Relaxed structures from a DFT study of an adlayer of NO on Si-terminated tetragonal MoSi2(112)

They can include metastable forms and reference structures, such as a clean host or a free molecule. Learned potentials proposed many of the starting structures, and made any amorphous part.

A slab (Mo24N8O8Si60), relaxed in rev-vdW-DF2 with the first 48 atoms held:
100
Lattice="12.8556 0 0 -3.222 9.6417 0 0 0 25" pbc="T T F"
Si 3.178 3.18 6
Si 9.606 3.18 6
Si -0.039 6.394 6
Si 6.389 6.394 6
Si 3.172 9.608 6
Si 9.6 9.608 6
Si 5.609 2.397 6.673
Si 12.036 2.397 6.673
Si 2.392 5.611 6.673
Si 8.82 5.611 6.673
Si -0.825 8.825 6.673
Si 5.603 8.825 6.673
Mo 1.581 1.583 7.321
Mo 8.009 1.583 7.321
Mo 4.793 4.797 7.321
Mo 11.22 4.797 7.321
Mo 1.576 8.011 7.321
Mo 8.004 8.011 7.321
Si 3.982 0.769 7.968
Si 10.41 0.769 7.968
Si 0.765 3.983 7.968
Si 7.193 3.983 7.968
Si 3.977 7.197 7.968
Si 10.404 7.197 7.968
Si 3.196 3.199 8.641
Si 9.624 3.199 8.641
Si -0.02 6.413 8.641
Si 6.407 6.413 8.641
Si 3.191 9.627 8.641
Si 9.619 9.627 8.641
Mo 5.597 2.385 9.289
Mo 12.024 2.385 9.289
Mo 2.38 5.599 9.289
Mo 8.808 5.599 9.289
Mo -0.836 8.813 9.289
Mo 5.591 8.813 9.289
Si 1.57 1.571 9.937
Si 7.997 1.571 9.937
Si 4.781 4.785 9.937
Si 11.209 4.785 9.937
Si 1.564 7.999 9.937
Si 7.992 7.999 9.937
Si 4 0.787 10.609
Si 10.428 0.787 10.609
Si 0.784 4.001 10.609
Si 7.212 4.001 10.609
Si 3.995 7.215 10.609
Si 10.423 7.215 10.609
Mo -0.043 6.416 11.174
Mo 12.843 0.013 11.255
Mo 3.216 3.17 11.312
Mo 9.629 3.189 11.286
Mo 6.39 6.374 11.265
Mo 3.2 9.617 11.261
Si 5.686 2.338 11.957
Si 12.024 2.412 11.951
Si 2.297 5.64 11.976
Si 8.805 5.596 11.976
Si -0.845 8.809 11.975
Si 5.579 8.801 11.978
Si 8.132 1.587 12.533
Si 4.817 4.764 12.527
Si -1.581 4.86 12.514
Si 1.572 8.023 12.463
Si 8.031 8.028 12.475
Si 1.594 1.653 12.563
Mo 10.392 7.269 13.114
Mo 4.088 0.73 13.241
Mo 10.506 0.717 13.216
Mo 7.285 3.999 13.245
Mo 0.737 4.071 13.158
Mo 3.983 7.185 13.172
Si 3.234 3.182 13.813
Si 6.052 6.008 14.118
Si 2.915 9.225 14.158
Si 9.358 9.289 14.165
Si 9.508 3.453 14.302
Si -0.665 8.493 14.498
Si 5.8 8.593 14.545
N 4.311 2.132 14.644
N 10.644 2.13 14.608
Si -0.859 5.785 14.628
Si 2.299 5.936 14.642
Si 8.869 6.046 14.687
Si 6.69 2.339 14.927
N 2.17 4.117 14.902
Si 0.352 2.445 15.063
N 7.097 0.625 15.248
N 0.738 0.68 15.199
N 0.098 7.112 15.257
N 6.632 7.179 15.28
O 2.075 0.205 15.469
N 9.804 4.725 15.468
O 8.408 0.165 15.61
O 11.592 2.35 15.637
O 5.174 2.389 15.726
O 1.439 6.84 15.781
O 7.954 6.986 15.814
O 11.092 5.138 15.935
O 1.527 3.32 15.991

A slab (Mo24N8O8Si60), relaxed in rev-vdW-DF2 with the first 48 atoms held:
100
Lattice="12.8556 0 0 -3.222 9.6417 0 0 0 25" pbc="T T F"
Si 3.178 3.18 6
Si 9.606 3.18 6
Si -0.039 6.394 6
Si 6.389 6.394 6
Si 3.172 9.608 6
Si 9.6 9.608 6
Si 5.609 2.397 6.673
Si 12.036 2.397 6.673
Si 2.392 5.611 6.673
Si 8.82 5.611 6.673
Si -0.825 8.825 6.673
Si 5.603 8.825 6.673
Mo 1.581 1.583 7.321
Mo 8.009 1.583 7.321
Mo 4.793 4.797 7.321
Mo 11.22 4.797 7.321
Mo 1.576 8.011 7.321
Mo 8.004 8.011 7.321
Si 3.982 0.769 7.968
Si 10.41 0.769 7.968
Si 0.765 3.983 7.968
Si 7.193 3.983 7.968
Si 3.977 7.197 7.968
Si 10.404 7.197 7.968
Si 3.196 3.199 8.641
Si 9.624 3.199 8.641
Si -0.02 6.413 8.641
Si 6.407 6.413 8.641
Si 3.191 9.627 8.641
Si 9.619 9.627 8.641
Mo 5.597 2.385 9.289
Mo 12.024 2.385 9.289
Mo 2.38 5.599 9.289
Mo 8.808 5.599 9.289
Mo -0.836 8.813 9.289
Mo 5.591 8.813 9.289
Si 1.57 1.571 9.937
Si 7.997 1.571 9.937
Si 4.781 4.785 9.937
Si 11.209 4.785 9.937
Si 1.564 7.999 9.937
Si 7.992 7.999 9.937
Si 4 0.787 10.609
Si 10.428 0.787 10.609
Si 0.784 4.001 10.609
Si 7.212 4.001 10.609
Si 3.995 7.215 10.609
Si 10.423 7.215 10.609
Mo 3.163 9.633 11.184
Mo 9.61 9.605 11.206
Mo 3.189 3.222 11.254
Mo 9.623 3.184 11.282
Mo -0.019 6.388 11.285
Mo 6.441 6.415 11.307
Si 12.016 2.349 12.009
Si 5.582 2.409 11.982
Si 8.871 5.53 11.958
Si 2.387 5.613 11.957
Si -0.87 8.77 12.016
Si 5.507 8.827 11.961
Si 7.998 8.104 12.339
Si 7.985 1.576 12.441
Si 1.619 1.595 12.47
Si 4.843 4.885 12.542
Si 1.632 8.057 12.503
Si -1.514 4.792 12.552
Mo 3.976 0.81 13.121
Mo 10.386 0.726 13.164
Mo 10.387 7.195 13.247
Mo 3.993 7.266 13.151
Mo 0.867 3.916 13.262
Mo 7.252 4.028 13.263
Si 6.96 6.416 13.994
Si 9.285 2.695 14.136
Si 2.997 2.847 14.157
Si 8.954 9.054 14.416
Si 5.729 1.907 14.489
Si -0.277 6.571 14.463
Si 5.444 9.047 14.55
Si -0.662 2.118 14.587
Si 2.391 8.897 14.637
Si 9.461 5.2 14.699
N 1.014 5.328 14.656
N 8.556 7.252 14.738
Si -0.862 9.198 14.664
N 5.538 7.221 14.804
Si 3.663 5.648 15.014
N 4.082 3.897 15.108
O 5.557 3.484 15.182
N 6.549 0.611 15.302
N 0.101 0.666 15.347
N 10.165 3.675 15.291
N 0.126 7.926 15.467
O 2.035 5.55 15.612
O 11.484 3.292 15.678
O 7.892 0.314 15.769
O 1.454 0.479 15.802
O 8.993 6.337 15.881
O 4.892 6.456 15.922
O 1.423 8.318 15.923

A slab (Mo24N8O8Si60), relaxed in rev-vdW-DF2 with the first 48 atoms held:
100
Lattice="12.8556 0 0 -3.222 9.6417 0 0 0 25" pbc="T T F"
Si 3.178 3.18 6
Si 9.606 3.18 6
Si -0.039 6.394 6
Si 6.389 6.394 6
Si 3.172 9.608 6
Si 9.6 9.608 6
Si 5.609 2.397 6.673
Si 12.036 2.397 6.673
Si 2.392 5.611 6.673
Si 8.82 5.611 6.673
Si -0.825 8.825 6.673
Si 5.603 8.825 6.673
Mo 1.581 1.583 7.321
Mo 8.009 1.583 7.321
Mo 4.793 4.797 7.321
Mo 11.22 4.797 7.321
Mo 1.576 8.011 7.321
Mo 8.004 8.011 7.321
Si 3.982 0.769 7.968
Si 10.41 0.769 7.968
Si 0.765 3.983 7.968
Si 7.193 3.983 7.968
Si 3.977 7.197 7.968
Si 10.404 7.197 7.968
Si 3.196 3.199 8.641
Si 9.624 3.199 8.641
Si -0.02 6.413 8.641
Si 6.407 6.413 8.641
Si 3.191 9.627 8.641
Si 9.619 9.627 8.641
Mo 5.597 2.385 9.289
Mo 12.024 2.385 9.289
Mo 2.38 5.599 9.289
Mo 8.808 5.599 9.289
Mo -0.836 8.813 9.289
Mo 5.591 8.813 9.289
Si 1.57 1.571 9.937
Si 7.997 1.571 9.937
Si 4.781 4.785 9.937
Si 11.209 4.785 9.937
Si 1.564 7.999 9.937
Si 7.992 7.999 9.937
Si 4 0.787 10.609
Si 10.428 0.787 10.609
Si 0.784 4.001 10.609
Si 7.212 4.001 10.609
Si 3.995 7.215 10.609
Si 10.423 7.215 10.609
Mo -0.043 6.399 11.241
Mo 3.169 9.61 11.176
Mo 9.607 9.626 11.228
Mo 3.186 3.209 11.25
Mo 9.636 3.183 11.28
Mo 6.427 6.412 11.31
Si 2.35 5.61 11.946
Si 5.638 2.361 11.966
Si 8.866 5.545 11.96
Si -0.884 8.764 12.032
Si 5.497 8.812 11.98
Si 12.027 2.38 12.054
Si 7.976 8.094 12.351
Si 1.606 1.629 12.536
Si 7.994 1.55 12.454
Si 1.603 8.055 12.467
Si -1.507 4.825 12.567
Si 4.824 4.881 12.572
Mo 4.017 0.777 13.121
Mo 3.924 7.25 13.135
Mo 10.379 0.714 13.17
Mo 7.267 4.015 13.206
Mo 10.318 7.224 13.261
Mo 0.9 4.06 13.377
Si 3.309 2.899 13.781
Si 9.32 2.744 14.013
Si 6.808 6.311 14.018
Si 8.912 9.044 14.454
Si 5.771 1.82 14.648
Si 12.056 2.107 14.633
Si 5.391 8.909 14.58
Si 9.344 5.211 14.693
Si -0.604 6.717 14.71
Si 2.325 8.804 14.655
Si -0.897 9.348 14.69
N 2.74 4.04 14.805
N 0.644 5.483 14.804
N 5.35 7.048 14.825
N 8.437 7.249 14.75
O 6.309 3.275 15.022
Si 3.159 5.712 14.953
N 6.548 0.451 15.32
N 10.097 3.699 15.254
N 0.025 0.703 15.373
N -0.012 8.084 15.57
O 11.39 3.284 15.724
O 1.61 5.97 15.71
O 7.849 0.1 15.846
O 1.383 0.585 15.812
O 4.566 6.254 15.853
O 8.876 6.329 15.887
O 1.295 8.464 15.982

A slab (Mo24N10O10Si60), relaxed in rev-vdW-DF2 with the first 48 atoms held:
104
Lattice="12.8556 0 0 -3.222 9.6417 0 0 0 25" pbc="T T F"
Si 3.178 3.18 6
Si 9.606 3.18 6
Si -0.039 6.394 6
Si 6.389 6.394 6
Si 3.172 9.608 6
Si 9.6 9.608 6
Si 5.609 2.397 6.673
Si 12.036 2.397 6.673
Si 2.392 5.611 6.673
Si 8.82 5.611 6.673
Si -0.825 8.825 6.673
Si 5.603 8.825 6.673
Mo 1.581 1.583 7.321
Mo 8.009 1.583 7.321
Mo 4.793 4.797 7.321
Mo 11.22 4.797 7.321
Mo 1.576 8.011 7.321
Mo 8.004 8.011 7.321
Si 3.982 0.769 7.968
Si 10.41 0.769 7.968
Si 0.765 3.983 7.968
Si 7.193 3.983 7.968
Si 3.977 7.197 7.968
Si 10.404 7.197 7.968
Si 3.196 3.199 8.641
Si 9.624 3.199 8.641
Si -0.02 6.413 8.641
Si 6.407 6.413 8.641
Si 3.191 9.627 8.641
Si 9.619 9.627 8.641
Mo 5.597 2.385 9.289
Mo 12.024 2.385 9.289
Mo 2.38 5.599 9.289
Mo 8.808 5.599 9.289
Mo -0.836 8.813 9.289
Mo 5.591 8.813 9.289
Si 1.57 1.571 9.937
Si 7.997 1.571 9.937
Si 4.781 4.785 9.937
Si 11.209 4.785 9.937
Si 1.564 7.999 9.937
Si 7.992 7.999 9.937
Si 4 0.787 10.609
Si 10.428 0.787 10.609
Si 0.784 4.001 10.609
Si 7.212 4.001 10.609
Si 3.995 7.215 10.609
Si 10.423 7.215 10.609
Mo 9.618 3.176 11.237
Mo -0.043 6.413 11.205
Mo 6.393 6.376 11.207
Mo 3.203 9.621 11.249
Mo 12.831 0.014 11.268
Mo 3.241 3.189 11.396
Si 5.674 2.32 11.913
Si 12.014 2.405 11.982
Si 8.757 5.53 12.032
Si 2.328 5.612 11.979
Si -0.835 8.824 12.005
Si 5.601 8.789 11.972
Si 4.828 4.908 12.427
Si 8.009 8.013 12.433
Si -1.591 4.86 12.5
Si 1.599 8.005 12.471
Si 8.123 1.603 12.585
Si 1.621 1.654 12.606
Mo 3.994 7.229 13.126
Mo 10.368 7.258 13.112
Mo 0.742 4.101 13.248
Mo 4.122 0.734 13.251
Mo 10.441 0.706 13.252
Mo 7.199 3.928 13.292
Si 3.041 9.3 13.932
Si 3.494 3.438 14.068
N 5.059 4.48 14.178
Si 9.255 9.244 14.165
Si -0.817 8.524 14.591
Si 5.774 8.546 14.584
N 10.436 2.127 14.705
Si 9.16 3.381 14.742
Si -0.981 5.81 14.674
Si 8.851 6.103 14.661
N 3.996 1.951 14.797
O 3.297 6.369 14.797
Si 1.789 5.762 14.919
Si 6.368 1.909 15.09
Si 0.235 2.368 15.073
N 2.101 4.004 15.08
Si 6.282 5.339 15.107
N 0.581 0.615 15.236
N 7.015 0.323 15.388
N 6.402 7.051 15.39
N -0.153 7.154 15.432
N 7.456 3.225 15.493
N 9.669 4.816 15.562
O 1.848 0.103 15.654
O 11.457 2.361 15.661
O 7.861 7.084 15.695
O 5.045 9.511 15.835
O 4.931 2.184 15.888
O 1.445 3.095 16.047
O 11.009 5.093 15.957
O 1.131 6.823 16.04
O 6.855 4.306 16.332

A slab (Mo24N10O10Si60), relaxed in rev-vdW-DF2 with the first 48 atoms held:
104
Lattice="12.8556 0 0 -3.222 9.6417 0 0 0 25" pbc="T T F"
Si 3.178 3.18 6
Si 9.606 3.18 6
Si -0.039 6.394 6
Si 6.389 6.394 6
Si 3.172 9.608 6
Si 9.6 9.608 6
Si 5.609 2.397 6.673
Si 12.036 2.397 6.673
Si 2.392 5.611 6.673
Si 8.82 5.611 6.673
Si -0.825 8.825 6.673
Si 5.603 8.825 6.673
Mo 1.581 1.583 7.321
Mo 8.009 1.583 7.321
Mo 4.793 4.797 7.321
Mo 11.22 4.797 7.321
Mo 1.576 8.011 7.321
Mo 8.004 8.011 7.321
Si 3.982 0.769 7.968
Si 10.41 0.769 7.968
Si 0.765 3.983 7.968
Si 7.193 3.983 7.968
Si 3.977 7.197 7.968
Si 10.404 7.197 7.968
Si 3.196 3.199 8.641
Si 9.624 3.199 8.641
Si -0.02 6.413 8.641
Si 6.407 6.413 8.641
Si 3.191 9.627 8.641
Si 9.619 9.627 8.641
Mo 5.597 2.385 9.289
Mo 12.024 2.385 9.289
Mo 2.38 5.599 9.289
Mo 8.808 5.599 9.289
Mo -0.836 8.813 9.289
Mo 5.591 8.813 9.289
Si 1.57 1.571 9.937
Si 7.997 1.571 9.937
Si 4.781 4.785 9.937
Si 11.209 4.785 9.937
Si 1.564 7.999 9.937
Si 7.992 7.999 9.937
Si 4 0.787 10.609
Si 10.428 0.787 10.609
Si 0.784 4.001 10.609
Si 7.212 4.001 10.609
Si 3.995 7.215 10.609
Si 10.423 7.215 10.609
Mo 6.4 0.01 11.225
Mo 12.827 0.01 11.225
Mo 3.211 3.183 11.283
Mo 9.639 3.183 11.283
Mo -0.004 6.402 11.319
Mo 6.424 6.401 11.318
Si 2.419 5.538 11.938
Si 8.847 5.539 11.938
Si 5.56 2.391 12.017
Si 11.987 2.391 12.018
Si -0.892 8.851 11.995
Si 5.537 8.851 11.995
Si 1.694 7.981 12.32
Si 8.121 7.981 12.32
Si 1.585 1.627 12.491
Si 8.013 1.627 12.491
Si -1.562 4.854 12.608
Si 4.866 4.854 12.607
Mo 3.936 7.21 13.069
Mo 10.363 7.211 13.069
Mo 4.018 0.716 13.291
Mo 10.446 0.716 13.291
Mo 0.861 3.972 13.259
Mo 7.289 3.972 13.259
Si 0.371 6.971 14.097
Si 6.8 6.972 14.097
Si 2.923 2.855 14.212
Si 9.351 2.855 14.211
Si 2.799 8.988 14.338
Si 9.227 8.989 14.338
N 1.068 5.462 14.63
N 7.495 5.462 14.63
Si -0.647 2.174 14.655
Si 5.778 2.172 14.655
N -1.19 7.483 14.811
N 5.238 7.483 14.811
N 1.116 8.58 14.865
N 7.544 8.581 14.866
Si 3.595 5.693 15.039
Si 10.023 5.694 15.039
Si -0.875 9.309 15.086
Si 5.553 9.309 15.085
N 3.915 3.928 15.22
N 10.344 3.929 15.217
N 0.692 0.121 15.484
N 7.12 0.12 15.485
O 5.206 3.47 15.602
O 11.634 3.471 15.603
O 2.01 5.674 15.686
O 8.438 5.674 15.687
O 0.371 1.468 15.855
O 6.798 1.467 15.854
O -1.696 6.616 15.927
O 4.732 6.616 15.928
O 0.421 9.096 16.151
O 6.848 9.096 16.151

A slab (Mo24N10O10Si60), relaxed in rev-vdW-DF2 with the first 48 atoms held:
104
Lattice="12.8556 0 0 -3.222 9.6417 0 0 0 25" pbc="T T F"
Si 3.178 3.18 6
Si 9.606 3.18 6
Si -0.039 6.394 6
Si 6.389 6.394 6
Si 3.172 9.608 6
Si 9.6 9.608 6
Si 5.609 2.397 6.673
Si 12.036 2.397 6.673
Si 2.392 5.611 6.673
Si 8.82 5.611 6.673
Si -0.825 8.825 6.673
Si 5.603 8.825 6.673
Mo 1.581 1.583 7.321
Mo 8.009 1.583 7.321
Mo 4.793 4.797 7.321
Mo 11.22 4.797 7.321
Mo 1.576 8.011 7.321
Mo 8.004 8.011 7.321
Si 3.982 0.769 7.968
Si 10.41 0.769 7.968
Si 0.765 3.983 7.968
Si 7.193 3.983 7.968
Si 3.977 7.197 7.968
Si 10.404 7.197 7.968
Si 3.196 3.199 8.641
Si 9.624 3.199 8.641
Si -0.02 6.413 8.641
Si 6.407 6.413 8.641
Si 3.191 9.627 8.641
Si 9.619 9.627 8.641
Mo 5.597 2.385 9.289
Mo 12.024 2.385 9.289
Mo 2.38 5.599 9.289
Mo 8.808 5.599 9.289
Mo -0.836 8.813 9.289
Mo 5.591 8.813 9.289
Si 1.57 1.571 9.937
Si 7.997 1.571 9.937
Si 4.781 4.785 9.937
Si 11.209 4.785 9.937
Si 1.564 7.999 9.937
Si 7.992 7.999 9.937
Si 4 0.787 10.609
Si 10.428 0.787 10.609
Si 0.784 4.001 10.609
Si 7.212 4.001 10.609
Si 3.995 7.215 10.609
Si 10.423 7.215 10.609
Mo 12.825 0.004 11.218
Mo 9.608 3.181 11.22
Mo -0.044 6.404 11.196
Mo 6.415 6.37 11.191
Mo 3.214 3.23 11.304
Mo 3.183 9.602 11.305
Si 5.67 2.36 11.915
Si 11.992 2.392 11.962
Si 2.315 5.57 12.024
Si 8.767 5.56 12.048
Si 5.631 8.715 12.048
Si -0.891 8.868 12.064
Si 4.849 4.849 12.32
Si -1.604 4.859 12.485
Si 1.527 7.842 12.472
Si 8.093 8.037 12.452
Si 8.143 1.618 12.554
Si 1.632 1.652 12.596
Mo 10.437 0.69 13.248
Mo 4.103 0.905 13.226
Mo 10.391 7.218 13.162
Mo 0.71 3.99 13.254
Mo 7.155 4.004 13.252
Mo 4.075 7.099 13.277
Si 3.145 9.242 13.847
Si 3.561 3.227 13.998
N 4.968 4.54 14.062
N 1.48 8.622 14.126
Si 6.138 2.001 14.729
N 10.309 2.2 14.671
Si 5.879 8.789 14.72
Si 8.899 8.836 14.711
Si 8.962 3.363 14.802
Si -1.093 5.552 14.751
Si 8.848 6.2 14.816
O 3.035 6.355 14.825
N 5.601 7.138 14.945
O 0.473 9.259 14.9
N 2.127 3.784 15.005
Si 1.652 5.55 15.044
Si 6.154 5.553 14.98
Si -1.029 8.276 14.997
Si 0.153 2.122 15.057
N 6.917 0.515 15.226
N 7.129 3.338 15.403
N 0.281 0.401 15.521
O 11.347 2.24 15.624
N -0.291 6.82 15.608
N 9.457 4.777 15.664
O 8.175 0.124 15.804
O 8.435 7.536 15.757
O 1.483 2.81 15.924
O 10.839 4.873 16.014
O -1.675 9.513 15.971
O 6.53 4.433 16.23
O 0.912 6.334 16.34

A slab (Mo24N12O12Si60), relaxed in rev-vdW-DF2 with the first 48 atoms held:
108
Lattice="12.8556 0 0 -3.222 9.6417 0 0 0 25" pbc="T T F"
Si 3.178 3.18 6
Si 9.606 3.18 6
Si -0.039 6.394 6
Si 6.389 6.394 6
Si 3.172 9.608 6
Si 9.6 9.608 6
Si 5.609 2.397 6.673
Si 12.036 2.397 6.673
Si 2.392 5.611 6.673
Si 8.82 5.611 6.673
Si -0.825 8.825 6.673
Si 5.603 8.825 6.673
Mo 1.581 1.583 7.321
Mo 8.009 1.583 7.321
Mo 4.793 4.797 7.321
Mo 11.22 4.797 7.321
Mo 1.576 8.011 7.321
Mo 8.004 8.011 7.321
Si 3.982 0.769 7.968
Si 10.41 0.769 7.968
Si 0.765 3.983 7.968
Si 7.193 3.983 7.968
Si 3.977 7.197 7.968
Si 10.404 7.197 7.968
Si 3.196 3.199 8.641
Si 9.624 3.199 8.641
Si -0.02 6.413 8.641
Si 6.407 6.413 8.641
Si 3.191 9.627 8.641
Si 9.619 9.627 8.641
Mo 5.597 2.385 9.289
Mo 12.024 2.385 9.289
Mo 2.38 5.599 9.289
Mo 8.808 5.599 9.289
Mo -0.836 8.813 9.289
Mo 5.591 8.813 9.289
Si 1.57 1.571 9.937
Si 7.997 1.571 9.937
Si 4.781 4.785 9.937
Si 11.209 4.785 9.937
Si 1.564 7.999 9.937
Si 7.992 7.999 9.937
Si 4 0.787 10.609
Si 10.428 0.787 10.609
Si 0.784 4.001 10.609
Si 7.212 4.001 10.609
Si 3.995 7.215 10.609
Si 10.423 7.215 10.609
Mo 6.414 0 11.179
Mo 12.841 0 11.179
Mo 3.184 3.167 11.338
Mo 9.612 3.167 11.338
Mo -0.003 6.419 11.384
Mo 6.425 6.419 11.384
Si 2.441 5.607 11.909
Si 8.868 5.607 11.909
Si -0.842 8.796 11.886
Si 5.586 8.796 11.886
Si 5.543 2.409 11.976
Si 11.971 2.41 11.976
Si 1.706 8.042 12.358
Si 8.133 8.042 12.358
Si 1.423 1.609 12.547
Si 7.851 1.609 12.547
Si -1.62 4.847 12.776
Si 4.808 4.846 12.776
Mo 0.796 4.015 13.182
Mo 7.224 4.015 13.182
Mo 3.924 7.287 13.159
Mo 10.351 7.287 13.159
Mo 4.15 0.677 13.272
Mo 10.578 0.677 13.272
Si 2.885 3.199 13.899
Si 9.313 3.198 13.899
N 2.223 0.764 14.053
N 8.651 0.764 14.054
Si 0.22 6.953 14.094
Si 6.647 6.952 14.094
Si 2.618 8.96 14.503
Si 9.046 8.961 14.503
N 0.988 5.46 14.609
N 7.416 5.46 14.609
Si -0.442 2.29 14.663
Si 5.985 2.29 14.662
N 4.15 4.192 14.664
N 10.578 4.192 14.664
O 3.07 1.732 14.832
O 9.498 1.731 14.832
N 0.877 8.604 14.839
N 7.305 8.604 14.839
N -1.287 7.34 15.001
N 5.141 7.34 15.001
Si 3.414 5.836 15.073
Si 9.841 5.836 15.072
Si -1.321 9.1 15.311
Si 5.107 9.099 15.31
O 4.976 3.387 15.552
O 11.404 3.387 15.552
O 1.885 5.561 15.752
O 8.313 5.561 15.752
N -2.892 9.628 15.88
N 3.536 9.628 15.88
O 0.254 1.446 15.99
O 6.682 1.446 15.989
O -1.878 6.517 16.119
O 4.549 6.517 16.119
O 0.18 9.117 16.07
O 6.608 9.117 16.07

A slab (Mo24N12O12Si60), relaxed in rev-vdW-DF2 with the first 48 atoms held:
108
Lattice="12.8556 0 0 -3.222 9.6417 0 0 0 25" pbc="T T F"
Si 3.178 3.18 6
Si 9.606 3.18 6
Si -0.039 6.394 6
Si 6.389 6.394 6
Si 3.172 9.608 6
Si 9.6 9.608 6
Si 5.609 2.397 6.673
Si 12.036 2.397 6.673
Si 2.392 5.611 6.673
Si 8.82 5.611 6.673
Si -0.825 8.825 6.673
Si 5.603 8.825 6.673
Mo 1.581 1.583 7.321
Mo 8.009 1.583 7.321
Mo 4.793 4.797 7.321
Mo 11.22 4.797 7.321
Mo 1.576 8.011 7.321
Mo 8.004 8.011 7.321
Si 3.982 0.769 7.968
Si 10.41 0.769 7.968
Si 0.765 3.983 7.968
Si 7.193 3.983 7.968
Si 3.977 7.197 7.968
Si 10.404 7.197 7.968
Si 3.196 3.199 8.641
Si 9.624 3.199 8.641
Si -0.02 6.413 8.641
Si 6.407 6.413 8.641
Si 3.191 9.627 8.641
Si 9.619 9.627 8.641
Mo 5.597 2.385 9.289
Mo 12.024 2.385 9.289
Mo 2.38 5.599 9.289
Mo 8.808 5.599 9.289
Mo -0.836 8.813 9.289
Mo 5.591 8.813 9.289
Si 1.57 1.571 9.937
Si 7.997 1.571 9.937
Si 4.781 4.785 9.937
Si 11.209 4.785 9.937
Si 1.564 7.999 9.937
Si 7.992 7.999 9.937
Si 4 0.787 10.609
Si 10.428 0.787 10.609
Si 0.784 4.001 10.609
Si 7.212 4.001 10.609
Si 3.995 7.215 10.609
Si 10.423 7.215 10.609
Mo 12.829 0.007 11.181
Mo 3.197 9.64 11.175
Mo 3.196 3.157 11.325
Mo 9.608 3.187 11.306
Mo -0.02 6.431 11.377
Mo 6.43 6.4 11.377
Si 11.997 2.483 11.922
Si 2.445 5.593 11.907
Si 8.853 5.631 11.918
Si -0.862 8.794 11.893
Si 5.604 8.778 11.898
Si 5.562 2.396 11.974
Si 1.702 8.037 12.35
Si 8.043 8.078 12.514
Si 7.913 1.548 12.575
Si 1.409 1.618 12.554
Si 4.836 4.84 12.768
Si -1.624 4.876 12.756
Mo 3.917 7.267 13.112
Mo 10.68 0.802 13.19
Mo 0.827 4.049 13.17
Mo 7.253 3.953 13.178
Mo 10.299 7.3 13.184
Mo 4.164 0.672 13.268
Si 9.372 3.148 13.877
Si 2.912 3.204 13.891
N 2.231 0.76 14.033
N 8.789 0.684 14.106
Si 0.224 6.952 14.093
Si 6.871 6.904 14.423
Si 2.644 8.932 14.494
Si 5.999 2.244 14.645
Si -0.42 2.255 14.604
N 10.644 4.19 14.596
N 1.005 5.476 14.62
N 4.192 4.187 14.662
N 7.458 5.287 14.691
Si 8.819 8.954 14.72
O 3.078 1.73 14.822
N 0.893 8.594 14.835
O 9.583 1.698 14.865
N 5.19 7.373 14.862
N -1.31 7.346 14.968
Si 3.46 5.844 15.051
Si 9.861 5.787 15.091
Si -1.334 9.105 15.294
Si 5.205 9.082 15.392
O 5.01 3.358 15.541
O 11.506 3.426 15.483
N 7.547 8.068 15.604
O 1.932 5.588 15.74
O 8.416 5.269 15.807
N 3.592 9.597 15.85
N 0.358 0.016 15.902
O 0.329 1.476 15.936
O 6.722 1.415 15.97
O 0.177 9.105 16.043
O -1.855 6.506 16.108
O 4.606 6.582 16.061
O 6.583 8.988 16.317

A slab (Mo24N13O13Si60), relaxed in rev-vdW-DF2 with the first 48 atoms held:
110
Lattice="12.8556 0 0 -3.222 9.6417 0 0 0 25" pbc="T T F"
Si 3.178 3.18 6
Si 9.606 3.18 6
Si -0.039 6.394 6
Si 6.389 6.394 6
Si 3.172 9.608 6
Si 9.6 9.608 6
Si 5.609 2.397 6.673
Si 12.036 2.397 6.673
Si 2.392 5.611 6.673
Si 8.82 5.611 6.673
Si -0.825 8.825 6.673
Si 5.603 8.825 6.673
Mo 1.581 1.583 7.321
Mo 8.009 1.583 7.321
Mo 4.793 4.797 7.321
Mo 11.22 4.797 7.321
Mo 1.576 8.011 7.321
Mo 8.004 8.011 7.321
Si 3.982 0.769 7.968
Si 10.41 0.769 7.968
Si 0.765 3.983 7.968
Si 7.193 3.983 7.968
Si 3.977 7.197 7.968
Si 10.404 7.197 7.968
Si 3.196 3.199 8.641
Si 9.624 3.199 8.641
Si -0.02 6.413 8.641
Si 6.407 6.413 8.641
Si 3.191 9.627 8.641
Si 9.619 9.627 8.641
Mo 5.597 2.385 9.289
Mo 12.024 2.385 9.289
Mo 2.38 5.599 9.289
Mo 8.808 5.599 9.289
Mo -0.836 8.813 9.289
Mo 5.591 8.813 9.289
Si 1.57 1.571 9.937
Si 7.997 1.571 9.937
Si 4.781 4.785 9.937
Si 11.209 4.785 9.937
Si 1.564 7.999 9.937
Si 7.992 7.999 9.937
Si 4 0.787 10.609
Si 10.428 0.787 10.609
Si 0.784 4.001 10.609
Si 7.212 4.001 10.609
Si 3.995 7.215 10.609
Si 10.423 7.215 10.609
Mo 9.614 3.165 11.197
Mo -0.027 6.411 11.244
Mo 6.467 6.408 11.18
Mo 3.145 9.633 11.229
Mo 3.198 3.176 11.268
Mo 9.607 9.609 11.402
Si 5.636 2.413 11.911
Si 8.841 5.526 11.93
Si 5.499 8.833 11.934
Si -0.755 8.872 11.866
Si 11.987 2.412 12.016
Si 2.381 5.516 12.167
Si 4.977 4.838 12.429
Si -1.604 4.808 12.481
Si 8.065 7.859 12.492
Si 1.735 7.892 12.558
Si 7.954 1.608 12.693
Si 1.606 1.751 12.791
Mo -2.313 7.089 13.117
Mo 4.128 7.132 13.131
Mo 10.385 0.893 13.183
Mo 3.969 1.034 13.239
Mo 7.316 4.076 13.189
Mo 0.619 4.109 13.346
Si -3.189 9.551 13.915
N 7.256 8.629 13.97
N 1.428 8.781 14.159
Si 8.85 5.914 14.579
N 5.112 1.766 14.698
N 10.176 2.116 14.711
N -2.377 8.271 14.657
Si 6.825 1.442 14.819
Si 9.047 3.405 14.797
Si 5.744 8.037 14.819
O 8.145 9.445 14.767
N 0.834 1.163 14.878
Si 3.347 2.97 14.929
Si -0.845 5.412 14.947
O 4.668 5.614 14.858
O 0.307 9.369 14.871
Si 2.105 5.489 14.998
Si 2.905 8.155 14.993
Si 6.31 5.174 15.143
Si -0.151 2.628 15.183
N 3.649 4.693 15.211
N 1.675 3.698 15.319
N 7.4 3.022 15.366
N -0.284 6.928 15.532
N 9.698 4.758 15.6
Si -1.056 8.678 15.61
O 11.17 2.204 15.748
N 6.624 6.78 15.743
O 8.062 6.945 15.695
N 3.73 9.567 15.721
O 2.33 6.881 15.929
O 5.164 9.23 15.892
O 1.591 0.612 16.025
O 4.42 2.137 15.953
O 10.983 4.901 16.192
O 6.67 3.954 16.269
O 0.754 3.325 16.422
O -0.846 7.523 16.778
